Relaxed crystal structures

Ti3Cr3Ge2Si (P-62m), relaxed in r2SCAN:
{"group": "P-62m", "cell": {"a": 6.6, "c": 3.492}, "sites": [["Ti", "3f", 0.4051, 0, 0], ["Cr", "3g", 0.7541, 0, 0.5], ["Si", "1a", 0, 0, 0], ["Ge", "2d", "1/3", "2/3", 0.5]]}

Ti3CrCo4Si4 (Pm), relaxed in r2SCAN:
{"group": "Pm", "cell": {"a": 5.996, "b": 3.709, "c": 6.809, "beta": 90.53}, "sites": [["Cr", "1a", 0.022, 0, 0.682], ["Ti", "1b", 0.4865, 0.5, 0.1891], ["Ti", "1b", 0.9887, 0.5, 0.3132], ["Ti", "1a", 0.5167, 0, 0.8056], ["Co", "1a", 0.1517, 0, 0.056], ["Co", "1b", 0.356, 0.5, 0.5642], ["Co", "1b", 0.8509, 0.5, 0.9394], ["Co", "1a", 0.6515, 0, 0.4387], ["Si", "1a", 0.7779, 0, 0.1176], ["Si", "1b", 0.736, 0.5, 0.6169], ["Si", "1b", 0.2198, 0.5, 0.8778], ["Si", "1a", 0.2765, 0, 0.3861]]}

Ti3CrCo6Si2 (P3m1), relaxed in r2SCAN:
{"group": "P3m1", "cell": {"a": 4.74, "c": 7.533}, "sites": [["Cr", "1b", "1/3", "2/3", 0.063], ["Ti", "1b", "1/3", "2/3", 0.4417], ["Ti", "1c", "2/3", "1/3", 0.5935], ["Ti", "1c", "2/3", "1/3", 0.9563], ["Si", "1a", 0, 0, 0.0036], ["Si", "1a", 0, 0, 0.5219], ["Co", "3d", 0.83, 0.17, 0.2641], ["Co", "3d", 0.1718, 0.8282, 0.7617]]}

Ti3CrCo4GeSi3 (Pm), relaxed in r2SCAN:
{"group": "Pm", "cell": {"a": 6.017, "b": 3.731, "c": 6.858, "beta": 90.85}, "sites": [["Cr", "1a", 0.022, 0, 0.682], ["Ti", "1b", 0.4784, 0.5, 0.1933], ["Ti", "1b", 0.9887, 0.5, 0.3147], ["Ti", "1a", 0.5141, 0, 0.8033], ["Co", "1a", 0.1572, 0, 0.0567], ["Co", "1b", 0.3547, 0.5, 0.5658], ["Co", "1b", 0.8547, 0.5, 0.9342], ["Co", "1a", 0.6469, 0, 0.4476], ["Ge", "1a", 0.7706, 0, 0.1198], ["Si", "1b", 0.7352, 0.5, 0.6178], ["Si", "1b", 0.2208, 0.5, 0.8781], ["Si", "1a", 0.2742, 0, 0.3893]]}

Ti3CrCo4Si4 (Pm), relaxed in PBEsol:
{"group": "Pm", "cell": {"a": 5.954, "b": 3.646, "c": 6.786, "beta": 90.65}, "sites": [["Cr", "1a", 0.022, 0, 0.682], ["Ti", "1b", 0.4765, 0.5, 0.1871], ["Ti", "1b", 0.9823, 0.5, 0.3148], ["Ti", "1a", 0.5165, 0, 0.8052], ["Co", "1a", 0.1468, 0, 0.0588], ["Co", "1b", 0.3596, 0.5, 0.5635], ["Co", "1b", 0.8498, 0.5, 0.9393], ["Co", "1a", 0.6487, 0, 0.4365], ["Si", "1a", 0.7705, 0, 0.116], ["Si", "1b", 0.7418, 0.5, 0.6196], ["Si", "1b", 0.2143, 0.5, 0.8712], ["Si", "1a", 0.2694, 0, 0.3901]]}

Ti3CrCo4Si4 (P-62m), relaxed in r2SCAN:
{"group": "P-62m", "cell": {"a": 5.979, "c": 14.623}, "sites": [["Cr", "3f", 0.4183, 0, 0], ["Ti", "6i", 0.4352, 0, 0.2475], ["Ti", "3g", 0.4368, 0, 0.5], ["Co", "6i", 0.7546, 0, 0.1232], ["Co", "6i", 0.7565, 0, 0.3741], ["Si", "1a", 0, 0, 0], ["Si", "2e", 0, 0, 0.2482], ["Si", "1b", 0, 0, 0.5], ["Si", "4h", "1/3", "2/3", 0.1196], ["Si", "4h", "1/3", "2/3", 0.3735]]}

Ti3CrCo4Si4 (Pmc21), relaxed in r2SCAN:
{"group": "Pmc2_1", "cell": {"a": 7.36, "b": 6.818, "c": 6.03}, "sites": [["Cr", "2a", 0, 0.431, 0.022], ["Ti", "2b", 0.5, 0.4385, 0.0125], ["Ti", "4c", 0.2537, 0.0655, 0.9853], ["Co", "2a", 0, 0.8135, 0.148], ["Co", "2b", 0.5, 0.8096, 0.1539], ["Co", "4c", 0.2462, 0.6888, 0.8551], ["Si", "2a", 0, 0.8684, 0.7759], ["Si", "2b", 0.5, 0.8604, 0.7782], ["Si", "4c", 0.2448, 0.6282, 0.2249]]}
